Relaxed surfaces of Sc5S2Se6 (P4332)

Miller indices refer to the conventional cell with roughly a = 10.7 Å. A slab's termination, or an adsorbate's site, needn't be the most stable one. Unless it was free, the lattice is the bulk crystal's, which may come from another functional.

A (100) slab with H added as an adsorbate (1 H, 8 S, 20 Sc and 24 Se atoms), relaxed in RPBE with the first 26 atoms held:
53
Lattice="10.9978 0 0 0 10.9978 0 0 0 23.4399" pbc="T T F"
S 5.649 10.718 5.09
Se 4.257 1.406 5.793
Se 1.357 3.961 5.899
Se 7.046 4.089 6.242
Se 9.659 1.339 6.297
Se 9.873 6.757 6.317
Se 1.425 9.655 6.297
S 4.006 7.045 6.443
Sc 1.293 1.381 6.527
Sc 6.95 1.538 6.52
Sc 9.709 4.11 6.526
Sc 1.507 6.61 6.552
Sc 4.002 9.508 6.592
S 7.045 1.499 8.936
Sc 6.848 4.07 8.981
Sc 4.23 6.782 9.021
Sc 9.672 6.856 8.986
Se 1.359 1.363 9.077
Se 9.632 4.122 9.146
Se 6.969 6.834 9.089
Se 1.424 6.85 9.131
Sc 1.391 9.612 9.135
Sc 9.572 1.339 9.222
S 4.324 4.277 9.221
Se 4.157 9.595 9.162
Se 9.694 9.574 9.155
S 9.814 1.221 11.715
Sc 4.096 4.152 11.743
Se 4.117 1.372 11.806
Se 6.881 4.121 11.812
Se 4.204 6.919 11.78
Sc 6.911 6.865 11.821
Se 9.67 6.911 11.766
Se 6.915 9.627 11.813
Se 1.464 9.681 11.851
Sc 9.712 9.707 11.946
Sc 1.33 1.458 11.979
S 1.547 4.021 11.954
Sc 4.167 9.639 11.963
Sc 4.201 1.413 14.437
Sc 7.02 4.008 14.388
Sc 1.357 4.124 14.364
Sc 9.626 6.87 14.367
Sc 6.987 9.759 14.409
S 9.481 9.408 14.49
Se 4.214 4.124 14.578
Se 6.961 6.826 14.604
Se 4.323 9.731 14.613
Se 1.522 1.532 14.709
Se 9.606 4.217 14.932
Se 6.815 1.407 15.073
S 1.148 6.632 15.248
H 0.759 6.237 16.486

A (100) slab with H added as an adsorbate (1 H, 8 S, 20 Sc and 24 Se atoms), relaxed in RPBE with the first 26 atoms held:
53
Lattice="10.9978 0 0 0 10.9978 0 0 0 23.4399" pbc="T T F"
S 5.649 10.718 5.09
Se 4.257 1.406 5.793
Se 1.357 3.961 5.899
Se 7.046 4.089 6.242
Se 9.659 1.339 6.297
Se 9.873 6.757 6.317
Se 1.425 9.655 6.297
S 4.006 7.045 6.443
Sc 1.293 1.381 6.527
Sc 6.95 1.538 6.52
Sc 9.709 4.11 6.526
Sc 1.507 6.61 6.552
Sc 4.002 9.508 6.592
S 7.045 1.499 8.936
Sc 6.848 4.07 8.981
Sc 4.23 6.782 9.021
Sc 9.672 6.856 8.986
Se 1.359 1.363 9.077
Se 9.632 4.122 9.146
Se 6.969 6.834 9.089
Se 1.424 6.85 9.131
Sc 1.391 9.612 9.135
Sc 9.572 1.339 9.222
S 4.324 4.277 9.221
Se 4.157 9.595 9.162
Se 9.694 9.574 9.155
S 9.815 1.228 11.719
Sc 4.066 4.15 11.704
Se 4.119 1.367 11.811
Se 6.862 4.118 11.835
Se 4.204 6.913 11.786
Sc 6.907 6.881 11.818
Se 9.659 6.902 11.787
Se 6.914 9.635 11.821
Se 1.46 9.669 11.853
Sc 9.718 9.72 11.924
Sc 1.339 1.439 11.981
S 1.544 4.008 11.981
Sc 4.158 9.626 11.955
Sc 4.16 1.364 14.434
Sc 1.523 4.061 14.409
Sc 6.761 4.061 14.367
Sc 9.603 7.013 14.383
Sc 6.985 9.812 14.405
S 9.494 9.486 14.496
Se 4.165 4.146 14.63
Se 6.977 6.815 14.649
Se 4.34 9.712 14.626
Se 1.519 1.471 14.723
Se 9.501 3.873 14.817
Se 6.782 1.467 15.119
S 0.528 6.035 15.581
H 9.462 3.853 16.296

A (100) slab with OH added as an adsorbate (1 H, 1 O, 8 S, 20 Sc and 24 Se atoms), relaxed in RPBE with the first 26 atoms held:
54
Lattice="10.9978 0 0 0 10.9978 0 0 0 23.4399" pbc="T T F"
S 5.649 10.718 5.09
Se 4.257 1.406 5.793
Se 1.357 3.961 5.899
Se 7.046 4.089 6.242
Se 9.659 1.339 6.297
Se 9.873 6.757 6.317
Se 1.425 9.655 6.297
S 4.006 7.045 6.443
Sc 1.293 1.381 6.527
Sc 6.95 1.538 6.52
Sc 9.709 4.11 6.526
Sc 1.507 6.61 6.552
Sc 4.002 9.508 6.592
S 7.045 1.499 8.936
Sc 6.848 4.07 8.981
Sc 4.23 6.782 9.021
Sc 9.672 6.856 8.986
Se 1.359 1.363 9.077
Se 9.632 4.122 9.146
Se 6.969 6.834 9.089
Se 1.424 6.85 9.131
Sc 1.391 9.612 9.135
Sc 9.572 1.339 9.222
S 4.324 4.277 9.221
Se 4.157 9.595 9.162
Se 9.694 9.574 9.155
S 9.816 1.214 11.722
Sc 4.067 4.145 11.717
Se 9.645 6.913 11.721
Se 4.116 1.367 11.842
Se 6.863 4.107 11.825
Se 4.212 6.919 11.783
S 1.564 4.01 11.907
Sc 6.939 6.868 11.85
Se 6.933 9.628 11.854
Se 1.475 9.677 11.856
Sc 1.337 1.488 12.04
Sc 4.18 9.636 11.975
Sc 9.73 9.693 11.953
H 1.427 6.881 13.411
O 0.973 6.426 14.142
Se 9.583 3.98 14.27
Sc 6.772 4.052 14.378
Sc 1.37 4.354 14.365
Sc 9.904 6.802 14.374
Sc 7.031 9.761 14.445
Sc 4.161 1.387 14.474
S 9.54 9.346 14.497
Se 4.138 4.178 14.603
Se 7.085 6.771 14.617
Se 4.356 9.706 14.63
Se 1.525 1.626 14.722
Se 6.772 1.452 15.107
S 10.378 4.896 16.163

A (100) slab with OH added as an adsorbate (1 H, 1 O, 8 S, 20 Sc and 24 Se atoms), relaxed in RPBE with the first 26 atoms held:
54
Lattice="10.9978 0 0 0 10.9978 0 0 0 23.4399" pbc="T T F"
S 5.649 10.718 5.09
Se 4.257 1.406 5.793
Se 1.357 3.961 5.899
Se 7.046 4.089 6.242
Se 9.659 1.339 6.297
Se 9.873 6.757 6.317
Se 1.425 9.655 6.297
S 4.006 7.045 6.443
Sc 1.293 1.381 6.527
Sc 6.95 1.538 6.52
Sc 9.709 4.11 6.526
Sc 1.507 6.61 6.552
Sc 4.002 9.508 6.592
S 7.045 1.499 8.936
Sc 6.848 4.07 8.981
Sc 4.23 6.782 9.021
Sc 9.672 6.856 8.986
Se 1.359 1.363 9.077
Se 9.632 4.122 9.146
Se 6.969 6.834 9.089
Se 1.424 6.85 9.131
Sc 1.391 9.612 9.135
Sc 9.572 1.339 9.222
S 4.324 4.277 9.221
Se 4.157 9.595 9.162
Se 9.694 9.574 9.155
S 9.79 1.269 11.708
Sc 4.144 4.118 11.728
Se 4.093 1.329 11.829
Se 4.215 6.874 11.781
Se 9.697 6.932 11.765
Se 6.879 9.587 11.79
Se 1.427 9.691 11.837
Se 6.894 4.09 11.903
Sc 6.939 6.804 11.854
Sc 4.135 9.579 11.94
Sc 9.667 9.767 11.903
Sc 1.318 1.481 11.981
S 1.59 4.026 11.983
Sc 9.733 7.17 14.346
Sc 1.587 4.122 14.412
Sc 6.909 9.638 14.39
Sc 4.095 1.261 14.454
S 9.465 9.606 14.461
Sc 6.829 3.881 14.645
Se 7.101 6.831 14.599
Se 4.226 9.593 14.581
Se 1.424 1.527 14.702
Se 4.199 4.058 14.674
Se 6.663 1.224 15.06
S 1.088 6.522 15.255
Se 10.435 5.078 15.887
O 7.962 3.933 16.2
H 8.074 3.205 16.831

A (100) slab (8 S, 20 Sc and 24 Se atoms), relaxed in RPBE with the first 26 atoms held:
52
Lattice="10.9978 0 0 0 10.9978 0 0 0 23.4399" pbc="T T F"
S 5.649 10.718 5.09
Se 4.257 1.406 5.793
Se 1.357 3.961 5.899
Se 7.046 4.089 6.242
Se 9.659 1.339 6.297
Se 9.873 6.757 6.317
Se 1.425 9.655 6.297
S 4.006 7.045 6.443
Sc 1.293 1.381 6.527
Sc 6.95 1.538 6.52
Sc 9.709 4.11 6.526
Sc 1.507 6.61 6.552
Sc 4.002 9.508 6.592
S 7.045 1.499 8.936
Sc 6.848 4.07 8.981
Sc 4.23 6.782 9.021
Sc 9.672 6.856 8.986
Se 1.359 1.363 9.077
Se 9.632 4.122 9.146
Se 6.969 6.834 9.089
Se 1.424 6.85 9.131
Sc 1.391 9.612 9.135
Sc 9.572 1.339 9.222
S 4.324 4.277 9.221
Se 4.157 9.595 9.162
Se 9.694 9.574 9.155
S 9.824 1.221 11.718
Sc 4.073 4.16 11.718
Se 4.134 1.378 11.794
Se 4.195 6.924 11.784
Sc 6.889 6.885 11.804
Se 9.656 6.904 11.777
Se 6.924 9.647 11.81
Se 6.858 4.137 11.863
Se 1.471 9.663 11.851
Sc 9.73 9.715 11.919
Sc 1.35 1.428 11.961
S 1.545 4.001 12.005
Sc 4.173 9.641 11.954
Sc 9.499 6.987 14.346
Sc 4.211 1.39 14.415
Sc 1.449 3.96 14.421
Sc 6.793 4.118 14.414
Sc 7.006 9.886 14.389
S 9.506 9.45 14.498
Se 4.16 4.161 14.64
Se 6.922 6.842 14.642
Se 4.374 9.74 14.623
Se 1.547 1.409 14.698
Se 6.855 1.539 15.045
Se 9.752 4.09 15.157
S 0.15 5.78 15.845
